Relaxed surfaces of VHfO3 (R-3)

Miller indices refer to the conventional cell with roughly a = 5.2 Å, c = 14.2 Å. A slab's termination, or an adsorbate's site, needn't be the most stable one. Unless it was free, the lattice is the bulk crystal's, which may come from another functional.

A (0001) slab (8 Hf, 24 O and 8 V atoms), relaxed in r2SCAN:
40
Lattice="5.3386 0 0 -2.6693 4.6233 0 0 0 33.5879" pbc="T T F"
V 0 0 7.984
O 3.48 0.074 8.545
O 0.993 1.572 8.545
O 3.534 2.977 8.545
Hf 0 3.082 9.441
Hf 2.669 1.541 9.87
O -0.88 1.709 10.847
O 1.629 3.006 10.847
O -0.749 4.531 10.847
V 0 0 11.851
V 0 3.082 12.267
O 3.737 0.032 13.27
O 0.828 1.371 13.27
O 3.443 3.221 13.27
Hf 2.669 1.541 14.093
Hf 0 0 14.75
O 1.834 0.178 15.582
O 4.267 1.499 15.582
O 1.907 2.946 15.582
V 0 3.082 16.591
V 2.669 1.541 16.999
O 0.762 1.677 18.008
O -1.598 3.125 18.008
O 0.836 4.445 18.008
Hf 0 0 18.84
Hf 0 3.082 19.497
O -0.773 1.403 20.321
O 1.841 3.252 20.321
O -1.068 4.592 20.321
V 2.669 1.541 21.324
V 0 0 21.739
O 3.418 0.092 22.743
O 1.04 1.617 22.743
O 3.55 2.914 22.743
Hf 0 3.082 23.721
Hf 2.669 1.541 24.15
O -0.865 1.646 25.046
O 1.676 3.051 25.046
O -0.811 4.549 25.046
V 0 0 25.606

A (10-14) slab (16 Hf, 48 O and 16 V atoms), relaxed in r2SCAN:
80
Lattice="5.3386 0 0 0 15.5637 0 0 0 26.1923" pbc="T T F"
O 1.576 1.735 7.591
O 1.578 9.517 7.592
O 4.527 2.857 8.36
O 4.528 10.639 8.36
O 0.69 6.729 8.47
O 0.689 14.511 8.469
Hf 0.14 0.857 8.639
Hf 0.142 8.639 8.639
V 0.022 4.72 8.772
V 0.021 12.503 8.773
Hf 2.72 2.426 9.003
Hf 2.721 10.208 9.004
O 3.514 0.467 9.334
V 2.52 6.395 9.285
O 3.515 8.249 9.335
V 2.518 14.177 9.285
O 1.924 4.319 9.407
O 1.923 12.101 9.407
O 1.068 1.475 10.262
O 4.218 5.439 10.326
O 1.069 9.257 10.263
O 4.217 13.222 10.326
O 3.422 2.622 11.127
O 3.422 10.404 11.128
O 1.858 6.447 11.213
O 1.857 14.23 11.214
V 2.693 0.655 11.359
V 2.694 8.437 11.36
Hf 2.663 4.439 11.475
Hf 2.663 12.221 11.476
Hf 5.321 6.076 11.909
Hf 5.321 13.858 11.909
V 5.332 2.113 12.001
V 5.332 9.895 12.001
O 0.817 4.085 12.213
O 0.816 11.867 12.214
O 4.587 0.136 12.258
O 4.587 7.918 12.258
O 1.607 1.288 13.141
O 3.732 5.123 13.051
O 1.607 9.07 13.141
O 3.731 12.905 13.052
O 0.752 6.275 13.935
O 0.752 14.056 13.935
O 4.523 2.326 13.979
O 4.522 10.108 13.979
V 0.007 4.298 14.191
V 0.006 12.08 14.191
Hf 0.018 0.335 14.283
Hf 0.017 8.117 14.284
Hf 2.676 1.971 14.716
Hf 2.675 9.753 14.717
V 2.645 5.756 14.833
V 2.645 13.538 14.833
O 3.481 7.745 14.979
O 3.482 15.527 14.979
O 1.917 3.789 15.065
O 1.917 11.571 15.065
O 1.122 0.971 15.866
O 4.27 4.936 15.93
O 1.12 8.753 15.866
O 4.27 12.718 15.93
O 3.415 2.092 16.785
O 3.415 9.874 16.786
V 2.82 0.016 16.907
O 1.824 5.944 16.858
V 2.819 7.798 16.907
O 1.825 13.726 16.858
Hf 2.618 3.984 17.188
Hf 2.619 11.767 17.189
V 5.317 1.69 17.42
V 5.317 9.473 17.42
Hf 5.197 5.554 17.553
Hf 5.198 13.336 17.554
O 4.649 7.463 17.722
O 4.65 15.245 17.723
O 0.81 3.554 17.832
O 0.812 11.336 17.833
O 3.76 4.676 18.6
O 3.762 12.458 18.601

A (01-12) slab (12 Hf, 36 O and 12 V atoms), relaxed in r2SCAN:
60
Lattice="5.3386 0 0 0 11.3237 0 0 0 25.149" pbc="T T F"
O 4.544 3.002 7.514
O 4.544 8.664 7.514
O 3.582 0.184 7.632
O 3.582 5.846 7.632
Hf 5.22 1.198 7.959
V 2.827 3.955 8.042
Hf 5.22 6.859 7.959
V 2.827 9.617 8.043
O 1.106 5.24 8.582
O 1.106 10.902 8.582
O 1.636 2.31 8.661
O 1.636 7.972 8.661
V 0.026 3.555 9.395
V 0.026 9.217 9.395
Hf 2.621 0.741 9.462
Hf 2.621 6.403 9.462
O 4.525 1.557 9.827
O 4.525 7.219 9.827
O 3.458 4.424 9.933
O 3.458 10.086 9.934
O 1.907 0.581 11.364
O 0.843 3.439 11.428
O 1.907 6.243 11.364
O 0.843 9.101 11.428
V 0.012 1.498 11.826
Hf 2.666 4.242 11.776
V 0.012 7.16 11.826
Hf 2.666 9.904 11.776
O 3.74 2.712 12.543
O 3.74 8.374 12.543
O 4.267 5.467 12.606
O 4.267 11.129 12.606
V 2.657 1.019 13.323
V 2.657 6.68 13.323
Hf 0.003 3.936 13.373
Hf 0.003 9.598 13.373
O 1.827 4.74 13.721
O 1.827 10.401 13.721
O 0.763 1.935 13.785
O 0.762 7.597 13.785
O 4.55 3.755 15.216
O 4.55 9.416 15.215
O 3.483 0.96 15.322
O 3.483 6.622 15.322
Hf 0.049 1.776 15.687
Hf 0.049 7.438 15.687
V 2.644 4.624 15.754
V 2.644 10.285 15.754
O 1.033 0.207 16.488
O 1.033 5.868 16.488
O 1.564 2.938 16.567
O 1.564 8.6 16.567
V 5.181 4.223 17.107
V 5.181 9.885 17.106
Hf 2.788 1.319 17.19
Hf 2.788 6.981 17.19
O 4.425 2.333 17.517
O 4.425 7.995 17.517
O 3.464 5.177 17.635
O 3.464 10.838 17.635

A (01-15) slab (20 Hf, 60 O and 20 V atoms), relaxed in r2SCAN:
100
Lattice="5.3386 0 0 0 18.1033 0 0 0 26.8192" pbc="T T F"
O 0.29 2.295 7.416
O 2.959 11.347 7.416
O 4.327 5.758 7.788
O 1.658 14.809 7.788
Hf 0.036 4.079 8.197
V 5.272 7.44 8.17
Hf 2.706 13.13 8.197
V 2.603 16.492 8.17
O 3.558 0.266 8.516
O 0.888 9.318 8.516
O 1.787 4.637 8.742
O 4.456 13.689 8.742
Hf 5.289 1.097 8.957
O 3.739 8.408 9.045
Hf 2.62 10.149 8.957
O 1.07 17.459 9.045
V 2.793 6.403 9.07
V 0.123 15.454 9.07
O 4.532 3.089 9.684
O 1.863 12.141 9.684
O 0.829 7.113 9.952
O 3.498 16.165 9.952
O 1.581 1.82 10.295
O 4.25 10.871 10.295
Hf 2.687 0.138 10.406
V 2.632 3.706 10.433
Hf 0.018 9.19 10.406
V 5.301 12.757 10.433
O 3.493 5.611 10.887
O 0.824 14.662 10.887
O 4.498 0.724 11.041
O 1.829 9.775 11.041
V 0.012 2.584 11.561
O 1.043 4.48 11.628
Hf 5.33 6.211 11.555
V 2.681 11.636 11.561
O 3.713 13.531 11.628
Hf 2.661 15.263 11.555
O 4.578 8.176 12.012
O 1.909 17.228 12.012
O 3.439 3.245 12.355
O 0.77 12.296 12.355
O 1.596 6.939 12.818
V 2.676 8.808 12.812
O 4.265 15.991 12.818
V 0.007 17.86 12.812
Hf 2.653 5.215 12.882
Hf 5.322 14.267 12.882
O 0.863 1.648 13.305
O 3.533 10.699 13.305
O 4.475 5.828 13.514
O 1.806 14.88 13.514
Hf 2.686 2.26 13.937
Hf 0.016 11.312 13.937
O 3.743 0.537 14.001
V 5.332 7.719 14.007
O 1.074 9.588 14.001
V 2.663 16.771 14.007
O 1.899 4.231 14.464
O 4.568 13.283 14.464
O 3.43 8.352 14.807
O 0.76 17.403 14.807
O 4.295 2.996 15.191
O 1.626 12.048 15.191
Hf 0.009 1.265 15.264
V 5.327 4.892 15.259
Hf 2.678 10.316 15.264
V 2.658 13.944 15.259
O 0.84 6.752 15.779
O 3.51 15.804 15.779
O 1.846 1.865 15.932
O 4.515 10.917 15.932
V 2.707 3.77 16.386
Hf 2.651 7.337 16.413
V 0.038 12.822 16.386
Hf 5.321 16.389 16.413
O 3.758 5.656 16.524
O 1.088 14.708 16.524
O 4.51 0.363 16.867
O 1.84 9.415 16.867
O 0.807 4.387 17.135
O 3.476 13.438 17.135
V 2.546 1.073 17.749
V 5.215 10.125 17.749
O 4.269 8.12 17.774
O 1.6 17.172 17.774
Hf 0.05 6.379 17.862
Hf 2.719 15.431 17.862
O 3.552 2.839 18.077
O 0.883 11.891 18.077
O 1.781 7.21 18.304
O 4.45 16.261 18.304
V 0.066 0.036 18.649
Hf 5.302 3.397 18.622
V 2.736 9.088 18.649
Hf 2.633 12.449 18.622
O 1.012 1.718 19.032
O 3.681 10.77 19.032
O 5.048 5.181 19.403
O 2.379 14.232 19.403
